Relaxed surfaces of SrAg2Bi2 (P4/nmm)

Miller indices refer to the conventional cell with roughly a = 4.7 Å, c = 12.2 Å. A slab's termination, or an adsorbate's site, needn't be the most stable one. Unless it was free, the lattice is the bulk crystal's, which may come from another functional.

A (001) slab (4 Ag, 4 Bi and 2 Sr atoms), relaxed in PBEsol with the first 3 atoms held:
10
Lattice="4.7321 0 0 0 4.7321 0 0 0 26.1366" pbc="T T F"
Bi 1.183 1.183 12.215
Sr 3.549 3.549 13.44
Ag 1.183 1.183 14.953
Sr 1.183 1.183 8.284
Bi 3.549 3.549 8.726
Ag 3.549 1.183 10.592
Ag 1.183 3.549 10.592
Bi 3.549 1.183 16.642
Bi 1.183 3.549 16.642
Ag 3.549 3.549 18.217

A (112) slab (16 Ag, 16 Bi and 8 Sr atoms), relaxed in PBEsol with the first 20 atoms held:
40
Lattice="6.6922 0 0 0 13.9584 0 0 0 25.5685" pbc="T T F"
Bi 3.346 11.391 10.636
Ag 3.346 4.497 10.683
Sr 0 12.467 11.224
Bi 1.673 2.166 11.316
Bi 5.019 2.166 11.316
Ag 1.673 9.146 11.316
Ag 5.019 9.146 11.316
Sr 0 5.825 11.408
Ag 3.346 13.794 11.949
Bi 3.346 6.9 11.996
Ag 0 2.893 13.619
Bi 0 9.787 13.573
Sr 3.346 10.862 14.16
Bi 1.673 0.562 14.252
Bi 5.019 0.562 14.252
Sr 3.346 4.22 14.345
Ag 1.673 7.541 14.252
Ag 5.019 7.541 14.252
Bi 0 5.296 14.932
Ag 0 12.19 14.886
Bi 0 13.113 7.327
Ag 0 5.886 8.217
Bi 1.78 3.684 8.299
Bi 4.912 3.684 8.299
Sr 3.346 0.161 8.468
Ag 1.429 11.063 8.619
Ag 5.263 11.063 8.619
Sr 3.346 7.286 8.715
Bi 0 8.54 8.937
Ag 0 1.333 9.014
Ag 3.346 1.396 16.554
Bi 3.346 8.147 16.631
Ag 1.917 5.624 16.95
Ag 4.775 5.624 16.95
Sr 0 9.401 16.853
Sr 0 2.568 17.1
Bi 1.566 13.003 17.27
Bi 5.126 13.003 17.27
Ag 3.346 10.801 17.352
Bi 3.346 3.574 18.242

A (111) slab (32 Ag, 32 Bi and 16 Sr atoms), relaxed in PBEsol with the first 28 atoms held:
80
Lattice="6.6922 0 0 0 25.3967 0 0 0 28.3114" pbc="T T F"
Ag 3.346 2.024 12.083
Ag 0 14.722 12.083
Ag 1.673 10.053 12.542
Ag 5.019 10.053 12.542
Ag 1.673 22.752 12.542
Ag 5.019 22.752 12.542
Ag 0 5.384 13.001
Ag 3.346 18.082 13.001
Sr 3.346 6.844 13.399
Sr 0 19.542 13.399
Bi 0 8.025 13.722
Bi 3.346 20.724 13.722
Bi 1.673 3.263 14.156
Bi 5.019 3.263 14.156
Bi 1.673 15.962 14.156
Bi 5.019 15.962 14.156
Bi 3.346 11.199 14.589
Bi 0 23.898 14.589
Sr 0 12.381 14.912
Sr 3.346 25.079 14.912
Ag 0 1.142 15.311
Ag 3.346 13.841 15.311
Ag 1.673 9.171 15.77
Ag 5.019 9.171 15.77
Ag 1.673 21.87 15.77
Ag 5.019 21.87 15.77
Ag 3.346 4.502 16.229
Ag 0 17.201 16.229
Bi 0 0.277 7.732
Bi 1.565 5.042 7.749
Bi 5.128 5.042 7.749
Bi 3.346 12.895 7.719
Sr 3.346 1.553 8.638
Ag 0 2.789 8.823
Sr 0 14.068 8.759
Ag 3.346 15.229 9.109
Ag 1.441 24.065 9.502
Ag 5.251 24.065 9.502
Ag 1.939 11.322 9.594
Ag 4.753 11.322 9.594
Ag 3.346 6.305 9.685
Ag 0 18.993 10.109
Sr 0 7.586 10.238
Sr 3.346 20.429 10.417
Bi 0 21.688 10.367
Bi 3.346 8.925 10.462
Bi 1.677 4.174 10.839
Bi 5.015 4.174 10.839
Bi 1.696 16.856 10.777
Bi 4.996 16.856 10.777
Bi 3.346 24.772 11.415
Bi 0 12.066 11.47
Sr 0 0.719 11.727
Sr 3.346 13.415 11.83
Sr 0 5.81 16.482
Sr 3.346 18.506 16.584
Bi 3.346 7.158 16.841
Bi 0 19.849 16.897
Bi 1.65 2.369 17.534
Bi 5.043 2.369 17.534
Bi 1.669 15.051 17.473
Bi 5.023 15.051 17.473
Bi 0 10.3 17.849
Bi 3.346 22.934 17.944
Sr 0 24.192 17.895
Sr 3.346 11.639 18.073
Ag 3.346 0.232 18.202
Ag 0 12.92 18.626
Ag 1.407 7.902 18.718
Ag 5.285 7.902 18.718
Ag 1.905 20.557 18.809
Ag 4.787 20.557 18.809
Ag 0 3.995 19.203
Ag 3.346 16.436 19.489
Sr 3.346 5.157 19.553
Sr 0 17.672 19.673
Bi 0 6.33 20.592
Bi 1.781 14.183 20.563
Bi 4.911 14.183 20.563
Bi 3.346 18.948 20.58

A (102) slab (12 Ag, 12 Bi and 6 Sr atoms), relaxed in PBEsol with the first 12 atoms held:
30
Lattice="4.7321 0 0 0 15.4798 0 0 0 26.3767" pbc="T T F"
Ag 3.549 13.885 11.187
Ag 1.183 2.608 11.445
Sr 1.183 11.241 12.135
Ag 1.183 7.524 12.252
Bi 1.183 15.263 12.252
Bi 1.183 4.775 13.119
Bi 3.549 8.825 13.258
Ag 3.549 6.077 14.124
Bi 3.549 13.817 14.124
Sr 3.549 2.359 14.242
Ag 3.549 10.992 14.932
Ag 1.183 15.195 15.189
Bi 1.183 2.177 8.28
Ag 1.183 4.861 8.646
Sr 1.183 14.233 8.905
Ag 1.183 10.348 9.106
Bi 3.549 11.843 9.233
Bi 1.183 7.546 9.338
Bi 3.549 1.33 10.218
Ag 3.549 8.998 10.319
Sr 3.549 5.386 10.768
Sr 1.183 8.215 15.608
Ag 1.183 4.602 16.058
Bi 1.183 12.27 16.159
Bi 3.549 6.055 17.039
Bi 1.183 1.758 17.144
Ag 3.549 3.253 17.271
Sr 3.549 14.847 17.472
Ag 3.549 8.739 17.73
Bi 3.549 11.424 18.097
